Relaxed surfaces of MnGe3O8 (Immm)

Miller indices refer to the conventional cell with roughly a = 6.2 Å, b = 6.2 Å, c = 5.8 Å. A slab's termination, or an adsorbate's site, needn't be the most stable one. Unless it was free, the lattice is the bulk crystal's, which may come from another functional.

A (100) slab (12 Ge, 4 Mn and 32 O atoms), relaxed in r2SCAN:
48
Lattice="5.7501 0 0 0 6.2328 0 0 0 26.0298" pbc="T T F"
O 0 3.116 7.059
O 2.875 3.116 7.086
Ge 1.423 3.116 8.144
Ge 4.327 3.116 8.144
O 1.457 1.16 8.224
O 4.293 1.16 8.224
O 1.457 5.073 8.224
O 4.293 5.073 8.224
Mn 0 0 8.458
Ge 2.875 0 8.516
O 0 3.116 9.495
O 2.875 3.116 9.515
O 0 0 10.25
O 2.875 0 10.31
Ge 0 3.116 11.345
Mn 2.875 3.116 11.342
O 1.434 1.896 11.429
O 4.316 1.896 11.429
O 1.434 4.337 11.429
O 4.316 4.337 11.429
Ge 1.444 0 11.545
Ge 4.307 0 11.545
O 0 0 12.678
O 2.875 0 12.723
O 0 3.116 13.306
O 2.875 3.116 13.352
Ge 1.431 3.116 14.484
Ge 4.319 3.116 14.484
O 1.441 1.221 14.6
O 4.309 1.221 14.6
O 1.441 5.012 14.6
O 4.309 5.012 14.6
Mn 0 0 14.687
Ge 2.875 0 14.684
O 0 3.116 15.72
O 2.875 3.116 15.78
O 0 0 16.515
O 2.875 0 16.534
Ge 0 3.116 17.514
Mn 2.875 3.116 17.572
O 1.418 1.956 17.806
O 4.333 1.956 17.806
O 1.418 4.277 17.806
O 4.333 4.277 17.806
Ge 1.452 0 17.886
Ge 4.298 0 17.886
O 0 0 18.944
O 2.875 0 18.971

A (010) slab (12 Ge, 4 Mn and 32 O atoms), relaxed in r2SCAN:
48
Lattice="5.7501 0 0 0 6.2229 0 0 0 26.0482" pbc="T T F"
O 1.453 3.111 7.094
O 4.297 3.111 7.094
O 0 1.155 8.197
O 2.875 1.16 8.191
Ge 0 3.111 8.191
Mn 2.875 3.111 8.165
O 0 5.068 8.197
O 2.875 5.063 8.191
Ge 1.441 0 8.499
Ge 4.309 0 8.499
O 1.401 3.111 9.513
O 4.349 3.111 9.513
O 1.448 0 10.297
O 4.302 0 10.297
O 2.875 1.895 11.442
Ge 1.438 3.111 11.351
Ge 4.312 3.111 11.351
O 2.875 4.328 11.442
Mn 0 0 11.547
O 0 1.895 11.477
O 0 4.328 11.477
Ge 2.875 0 11.552
O 1.434 0 12.72
O 4.316 0 12.72
O 1.441 3.111 13.328
O 4.309 3.111 13.328
Ge 0 3.111 14.496
Mn 2.875 3.111 14.5
O 0 1.216 14.605
O 2.875 1.216 14.571
O 0 5.007 14.605
O 2.875 5.007 14.571
Ge 1.437 0 14.697
Ge 4.313 0 14.697
O 1.427 3.111 15.751
O 4.323 3.111 15.751
O 1.474 0 16.535
O 4.276 0 16.535
Ge 1.434 3.111 17.549
Ge 4.316 3.111 17.549
Mn 0 0 17.883
Ge 2.875 0 17.856
O 0 1.951 17.857
O 2.875 1.956 17.851
O 0 4.272 17.857
O 2.875 4.266 17.851
O 1.422 0 18.954
O 4.328 0 18.954

A (110) slab (18 Ge, 6 Mn and 48 O atoms), relaxed in r2SCAN with the first 32 atoms held:
72
Lattice="5.7501 0 0 0 8.8075 0 0 0 26.9986" pbc="T T F"
O 1.433 3.534 11.051
O 4.317 3.534 11.051
O 1.442 7.938 11.051
O 4.308 7.938 11.051
O 0 1.332 11.545
O 2.875 1.331 11.544
O 0 5.735 11.544
O 2.875 5.736 11.545
Ge 1.441 2.184 12.398
Ge 4.309 2.184 12.398
Ge 1.434 6.588 12.398
Ge 4.316 6.588 12.398
O 0 3.036 13.252
O 2.875 3.038 13.253
O 0 7.441 13.253
O 2.875 7.44 13.252
O 1.433 0.835 13.746
O 4.317 0.835 13.746
O 1.442 5.239 13.746
O 4.308 5.239 13.746
Mn 0 4.383 14.6
Ge 2.875 4.383 14.6
Ge 0 8.786 14.6
Mn 2.875 8.786 14.6
O 1.442 3.527 15.455
O 4.308 3.527 15.455
O 1.433 7.931 15.455
O 4.317 7.931 15.455
O 0 1.324 15.947
O 2.875 1.325 15.949
O 0 5.729 15.949
O 2.875 5.728 15.947
O 0 1.575 7.021
O 2.875 1.597 7.024
O 0 6 7.024
O 2.875 5.979 7.021
Ge 1.43 2.094 8.002
Ge 4.32 2.094 8.002
Ge 1.445 6.498 8.002
Ge 4.305 6.498 8.002
O 0 3.167 8.777
O 2.875 3.161 8.785
O 0 7.565 8.785
O 2.875 7.571 8.777
O 1.442 0.878 9.365
O 4.308 0.878 9.365
O 1.433 5.281 9.365
O 4.317 5.281 9.365
Ge 0 4.382 10.202
Mn 2.875 4.381 10.193
Mn 0 8.785 10.193
Ge 2.875 8.786 10.202
Ge 1.437 2.169 16.803
Ge 4.313 2.169 16.803
Ge 1.438 6.573 16.803
Ge 4.312 6.573 16.803
O 0 3.068 17.613
O 2.875 3.117 17.617
O 0 7.521 17.617
O 2.875 7.472 17.613
O 1.474 0.968 18.216
O 4.276 0.968 18.216
O 1.401 5.371 18.216
O 4.349 5.371 18.216
Ge 0 4.313 18.942
Ge 2.875 8.716 18.942
Mn 2.875 4.321 18.993
Mn 0 8.725 18.993
O 1.444 3.741 19.909
O 4.306 3.741 19.909
O 1.431 8.144 19.909
O 4.319 8.144 19.909

A (310) slab (36 Ge, 12 Mn and 96 O atoms), relaxed in r2SCAN:
144
Lattice="5.7501 0 0 0 19.7067 0 0 0 28.821" pbc="T T F"
O 1.436 14.885 6.972
O 4.314 14.885 6.972
O 0 10.537 7.284
O 2.875 10.508 7.324
Mn 0 13.993 7.578
Ge 2.875 13.955 7.615
O 1.473 12.747 7.94
O 4.277 12.747 7.94
Ge 1.423 10.881 8.306
Ge 4.327 10.881 8.306
O 1.451 8.977 8.99
O 4.299 8.977 8.99
O 0 4.528 9.247
O 2.875 4.534 9.274
O 0 14.679 9.327
O 2.875 14.693 9.355
Mn 0 7.951 9.576
Ge 2.875 7.968 9.622
O 0 11.188 9.639
O 1.459 6.763 9.724
O 4.291 6.763 9.724
O 2.875 11.177 9.668
Ge 1.423 4.88 10.271
Ge 4.327 4.88 10.271
Ge 1.438 14.669 10.593
Ge 4.312 14.669 10.593
O 1.457 3.044 10.983
O 4.293 3.044 10.983
O 1.43 12.94 11.041
O 4.32 12.94 11.041
O 0 18.257 11.236
O 0 8.484 11.299
O 2.875 18.259 11.272
O 2.875 8.494 11.351
Ge 0 11.716 11.382
Mn 2.875 11.725 11.375
Mn 0 2 11.547
O 1.458 0.816 11.648
O 4.292 0.816 11.648
Ge 2.875 2.015 11.601
O 0 5.3 11.559
O 2.875 5.303 11.579
O 0 15.264 11.581
O 2.875 15.256 11.614
O 1.442 10.633 11.845
O 4.308 10.633 11.845
Ge 1.422 18.638 12.269
Ge 4.328 18.638 12.269
Ge 1.444 8.853 12.531
Ge 4.306 8.853 12.531
O 1.434 7.04 13.019
O 4.316 7.04 13.019
O 1.44 16.904 13.138
O 4.31 16.904 13.138
O 0 12.389 13.204
O 0 2.549 13.26
O 2.875 2.562 13.323
Ge 0 5.855 13.318
Mn 2.875 5.857 13.314
O 2.875 12.395 13.258
O 0 19.184 13.482
O 2.875 19.178 13.518
O 0 9.239 13.601
O 2.875 9.247 13.647
Mn 0 15.801 13.556
Ge 2.875 15.804 13.573
O 1.435 4.728 13.78
O 4.315 4.728 13.78
O 1.45 14.576 13.774
O 4.3 14.576 13.774
Ge 1.435 12.782 14.335
Ge 4.315 12.782 14.335
Ge 1.44 2.967 14.486
Ge 4.31 2.967 14.486
O 1.425 1.173 15.047
O 4.325 1.173 15.047
O 1.44 11.021 15.041
O 4.31 11.021 15.041
O 0 6.501 15.174
O 2.875 6.509 15.22
Ge 0 19.651 15.248
O 0 16.277 15.303
O 2.875 16.271 15.339
Mn 2.875 19.654 15.265
Mn 0 9.892 15.507
Ge 2.875 9.894 15.503
O 0 13.186 15.498
O 0 3.353 15.563
O 2.875 3.36 15.617
O 2.875 13.199 15.561
O 1.435 18.551 15.683
O 4.315 18.551 15.683
O 1.441 8.708 15.802
O 4.309 8.708 15.802
Ge 1.431 6.896 16.29
Ge 4.319 6.896 16.29
Ge 1.453 16.817 16.552
Ge 4.297 16.817 16.552
O 1.433 5.115 16.976
O 4.317 5.115 16.976
O 0 0.493 17.207
O 2.875 0.484 17.24
O 0 10.445 17.242
Ge 0 13.734 17.22
O 1.417 14.932 17.173
O 4.333 14.932 17.173
O 2.875 10.449 17.262
Mn 2.875 13.749 17.274
Mn 0 4.023 17.446
Ge 2.875 4.033 17.439
O 0 7.255 17.47
O 2.875 7.265 17.522
O 0 17.196 17.549
O 2.875 17.198 17.585
O 1.445 2.809 17.78
O 4.305 2.809 17.78
O 1.418 12.705 17.838
O 4.332 12.705 17.838
Ge 1.437 1.08 18.228
Ge 4.313 1.08 18.228
Ge 1.452 10.868 18.55
Ge 4.298 10.868 18.55
O 1.416 8.985 19.097
O 4.334 8.985 19.097
O 0 4.571 19.153
O 2.875 4.56 19.182
Ge 0 7.78 19.199
Mn 2.875 7.797 19.245
O 0 1.055 19.466
O 2.875 1.069 19.495
O 0 11.215 19.547
O 2.875 11.22 19.574
O 1.424 6.772 19.831
O 4.326 6.772 19.831
Ge 1.452 4.867 20.515
Ge 4.298 4.867 20.515
O 1.402 3.002 20.881
O 4.348 3.002 20.881
Ge 0 1.793 21.206
Mn 2.875 1.756 21.243
O 0 5.241 21.497
O 2.875 5.212 21.537
O 1.439 0.864 21.849
O 4.311 0.864 21.849
